Relaxed point defects in Ca3Pt2Zn (Pnma)

Each is one defect in a periodic cell, named by the atoms that it adds and removes. Nearby atoms may have rearranged, and its site needn't be the most stable one. Unless it was free, the lattice is the bulk crystal's, which may come from another functional.

One Pt vacancy (Ca36Pt23Zn12), relaxed in r2SCAN:
71
Lattice="-11.5603 0 0 0 0 -11.6426 0 -12.7518 0" pbc="T T T"
Pt -2.179 -11.689 -11.585
Pt -9.321 -9.533 -11.629
Pt -9.321 -1.094 -11.629
Pt -2.204 -7.43 -11.546
Pt -2.204 -3.196 -11.546
Ca -7.198 -11.689 -10.889
Ca -7.197 -7.393 -10.917
Ca -7.197 -3.234 -10.917
Ca -10.934 -11.689 -10.225
Zn -4.273 -11.689 -10.194
Ca -10.961 -7.393 -10.225
Ca -10.961 -3.233 -10.225
Zn -4.291 -7.453 -10.132
Zn -4.291 -3.174 -10.132
Pt -5.468 -9.58 -9.51
Ca -2.268 -9.58 -9.457
Pt -5.445 -5.313 -9.483
Pt -5.468 -1.046 -9.51
Ca -2.268 -1.047 -9.457
Ca -2.314 -5.313 -9.415
Ca -8.164 -9.48 -8.185
Ca -8.164 -1.146 -8.185
Ca -8.084 -5.313 -8.014
Pt -11.224 -9.57 -7.923
Pt -11.301 -5.313 -7.918
Pt -11.224 -1.056 -7.923
Zn -10.045 -11.689 -7.315
Ca -5.053 -11.689 -7.296
Zn -10.116 -7.412 -7.277
Zn -10.116 -3.214 -7.277
Ca -5.196 -7.478 -7.215
Ca -5.196 -3.148 -7.215
Ca -1.479 -7.46 -6.554
Ca -1.479 -3.166 -6.554
Ca -1.412 -11.689 -6.53
Pt -7.992 -7.497 -5.924
Pt -7.992 -3.13 -5.924
Pt -3.589 -9.573 -5.7
Pt -3.577 -5.313 -5.744
Pt -3.589 -1.054 -5.7
Ca -10.158 -9.517 -5.062
Ca -10.099 -5.313 -5.055
Ca -10.158 -1.11 -5.062
Ca -6.328 -9.456 -4.353
Ca -6.377 -5.313 -4.447
Zn -1.452 -5.313 -4.373
Ca -6.328 -1.17 -4.353
Zn -1.489 -9.58 -4.299
Zn -1.489 -1.046 -4.299
Pt -0.259 -11.689 -3.671
Pt -0.31 -7.443 -3.679
Pt -0.31 -3.183 -3.679
Ca -3.513 -11.689 -3.621
Ca -3.454 -7.407 -3.6
Ca -3.454 -3.219 -3.6
Pt -6.153 -11.689 -2.191
Ca -9.266 -7.451 -2.177
Ca -9.266 -3.175 -2.177
Ca -9.303 -11.689 -2.069
Pt -6.07 -7.437 -2.123
Pt -6.07 -3.19 -2.123
Zn -7.267 -9.558 -1.468
Zn -7.259 -5.313 -1.527
Zn -7.267 -1.068 -1.468
Ca -0.597 -9.544 -1.374
Ca -0.603 -5.313 -1.405
Ca -0.597 -1.083 -1.374
Ca -4.328 -9.556 -0.749
Ca -4.33 -5.313 -0.712
Ca -4.328 -1.07 -0.749
Pt -9.346 -5.313 -0.104
